Relaxed point defects in Cu2BGaTe4 (I-4)

Each is one defect in a periodic cell, named by the atoms that it adds and removes. Nearby atoms may have rearranged, and its site needn't be the most stable one. Unless it was free, the lattice is the bulk crystal's, which may come from another functional.

One interstitial H atom (B6Cu12Ga6HTe24, charge +1), relaxed in r2SCAN+rVV10:
49
Lattice="2.9079 -8.7237 -5.6944 2.9079 8.7237 -5.6944 8.7237 -2.9079 5.6944" pbc="T T T"
Cu 5.812 -2.885 -8.558
Ga 8.796 -0.061 -8.458
Cu 5.756 2.968 -8.527
Te 4.513 -4.38 -6.997
Te 7.076 -1.354 -7.004
Te 4.5 1.409 -7.009
B 5.893 -5.697 -5.743
Cu 2.912 -2.845 -5.676
Cu 8.752 -2.83 -5.712
B 5.798 0.042 -5.704
B 5.788 5.826 -5.695
H 3.938 -8.047 -5.357
Te 7.237 -4.416 -4.383
Te 4.425 -1.241 -4.372
Te 10.249 -1.239 -4.385
Te 7.184 1.335 -4.395
Te 4.413 4.537 -4.394
Te 12.924 -4.548 -4.346
Te 4.642 -6.888 -4.217
Cu 8.714 -5.765 -2.85
Ga 11.599 -2.861 -2.85
Cu 8.697 0.033 -2.858
Ga 5.818 2.946 -2.867
Ga 11.576 2.926 -2.86
Ga 5.811 -2.846 -2.849
Cu 2.889 0.064 -2.845
Te 10.002 -10.028 -1.325
Te 7.433 -7.291 -1.295
Te 4.199 -4.243 -1.312
Te 10.009 -4.246 -1.304
Te 1.616 -1.525 -1.346
Te 7.416 -1.488 -1.305
Te 9.989 1.548 -1.307
Te 4.21 1.576 -1.313
Te 7.41 4.316 -1.311
Cu 11.366 5.587 -0.234
B 8.717 -8.671 0.007
Cu 5.802 -5.78 0.008
B 8.704 -2.876 -0.012
Cu 5.799 0.021 0.001
Cu 11.613 0.026 -0.006
B 8.665 2.902 -0.013
Te 10.097 -7.365 1.303
Te 7.323 -4.168 1.302
Te 4.284 -1.594 1.295
Te 10.087 -1.575 1.305
Te 7.3 1.622 1.315
Ga 8.739 0.049 2.83
Cu 5.81 -2.879 2.856

One interstitial H atom (B6Cu12Ga6HTe24, charge -1), relaxed in r2SCAN+rVV10:
49
Lattice="2.9079 -8.7237 -5.6944 2.9079 8.7237 -5.6944 8.7237 -2.9079 5.6944" pbc="T T T"
Cu 5.807 0.006 -11.313
Cu 5.729 -2.839 -8.613
Ga 8.578 -0.05 -8.525
Cu 5.775 2.774 -8.537
H 7.185 -4.447 -7.052
Te 4.448 -4.358 -7.03
Te 7.075 -1.469 -6.936
Te 4.474 1.322 -6.945
B 6.484 -5.13 -6.369
B 5.795 -0.057 -5.68
B 11.634 -0.013 -5.694
B 5.795 5.754 -5.683
Cu 2.885 -2.882 -5.609
Cu 8.791 -2.87 -5.568
Cu 2.884 2.881 -5.642
Te 4.447 -7.177 -4.356
Te 12.937 -4.495 -4.434
Te 7.224 1.249 -4.423
Te 7.253 -4.477 -4.313
Te 4.414 -1.296 -4.306
Te 10.277 -1.269 -4.326
Te 4.414 4.478 -4.348
Ga 5.821 2.777 -2.869
Cu 8.713 -5.878 -2.808
Ga 5.776 -2.956 -2.824
Ga 11.606 -2.944 -2.819
Cu 2.835 -0.02 -2.796
Cu 8.67 -0.036 -2.803
Ga 11.625 2.861 -2.826
Cu 8.678 5.773 -2.813
Te 10.006 -10.137 -1.295
Te 7.394 -7.421 -1.32
Te 4.157 -4.357 -1.315
Te 9.983 -4.319 -1.273
Te 1.568 -1.572 -1.254
Te 7.362 -1.557 -1.26
Te 4.189 1.511 -1.291
Te 9.99 1.491 -1.284
Te 7.367 4.236 -1.291
Cu 5.834 -5.844 -0.02
B 8.675 -2.941 0.02
B 8.675 2.877 -0.01
Cu 5.765 -0.034 0.086
Te 10.108 -7.46 1.338
Te 7.315 -4.246 1.342
Te 10.06 -1.639 1.338
Te 7.326 1.576 1.335
Te 4.228 -1.654 1.362
Ga 8.71 -0.026 2.878

One interstitial H atom (B12Cu24Ga12HTe48, atomic moments summing to 0.6 μB), relaxed in r2SCAN+rVV10:
97
Lattice="-8.7237 -8.7237 -5.6944 8.7237 -8.7237 -5.6944 5.8158 -5.8158 11.3888" pbc="T T T"
Te 1.837 -15.481 -9.728
Cu -0.12 -14.474 -8.491
Te -1.325 -16.089 -7
Te 1.284 -12.985 -6.989
Cu 2.888 -14.564 -5.72
B 5.772 -11.671 -5.69
B -0.003 -11.6 -5.678
Te 4.447 -18.743 -4.374
Te 1.366 -16.157 -4.397
Te 4.393 -12.964 -4.389
Te -1.382 -12.918 -4.388
Te 7.141 -10.399 -4.371
Te -4.436 -10.338 -4.417
Te 1.376 -10.322 -4.37
Te -1.38 -7.107 -4.386
Te 4.425 -7.109 -4.391
Cu 2.901 -17.447 -2.856
Ga -0.004 -14.537 -2.857
Ga 5.801 -14.545 -2.85
Cu -2.91 -11.619 -2.855
Ga 5.795 -8.73 -2.859
Cu 2.897 -5.819 -2.852
Cu 8.717 -11.651 -2.846
Cu 2.902 -11.637 -2.845
Ga -5.77 -8.786 -2.807
Ga -0.006 -8.711 -2.84
Cu -2.898 -5.803 -2.845
Te 1.592 -18.971 -1.324
Te 4.195 -15.92 -1.311
Te 1.602 -13.166 -1.312
Te 7.413 -13.169 -1.31
Te -4.199 -13.146 -1.311
Te -1.61 -10.097 -1.31
Te 4.199 -10.1 -1.31
Te 10.01 -10.124 -1.301
Te -4.188 -7.354 -1.31
Te 1.609 -7.341 -1.306
Te -1.607 -4.286 -1.304
Te 4.203 -4.292 -1.321
Cu 0.004 -17.441 0
Cu 5.821 -17.432 -0.008
B -2.889 -14.514 0.002
B 2.902 -14.54 0.002
B 8.722 -14.537 -0.002
Cu -5.808 -11.631 0.008
Cu 0.006 -11.619 -0.007
Cu 5.807 -11.634 -0.002
B -2.897 -8.718 0.013
B 2.908 -8.717 0.006
B 8.716 -8.735 0
Cu 0 -5.817 0.002
Cu 5.812 -5.811 0
B 2.901 -2.92 -0.01
Te 4.261 -19.037 1.28
Te 1.52 -15.825 1.321
Te 7.351 -15.837 1.31
Te -1.514 -13.225 1.315
Te 4.282 -13.245 1.307
Te 10.101 -13.246 1.309
Te 1.529 -10.017 1.31
Te 7.334 -10.021 1.309
Te -1.524 -7.42 1.314
Te 4.287 -7.419 1.314
Te 1.526 -4.201 1.304
Ga 2.903 -17.44 2.848
Ga 8.732 -17.447 2.848
Cu 5.807 -14.552 2.836
Cu 11.623 -14.559 2.845
Ga 2.901 -11.637 2.844
Ga 8.714 -11.637 2.838
Cu 0.007 -8.714 2.845
Cu 5.828 -8.708 2.848
Ga 2.916 -5.794 2.842
Cu 0.001 -14.52 2.865
Ga -2.885 -11.62 2.864
Te -1.301 -16.108 4.343
Te 4.509 -16.061 4.384
Te 10.325 -16.074 4.393
Te 1.296 -12.992 4.411
Te 7.108 -13.022 4.365
Te 12.897 -12.985 4.357
Te 4.533 -10.261 4.359
Te -1.277 -10.23 4.401
Te 1.304 -7.173 4.365
Te 7.123 -7.183 4.388
Cu 2.982 -8.646 5.639
Cu 2.916 -14.527 5.69
Cu 8.715 -14.54 5.693
B 5.817 -11.645 5.678
B 11.606 -11.625 5.684
B 0.112 -11.515 5.721
H -1.921 -13.81 6.021
Te 7.196 -10.354 6.977
Te 1.505 -10.214 6.991
Te 4.465 -7.085 7.004
Ga 5.814 -8.755 8.509
Cu 5.619 -6.015 11.215
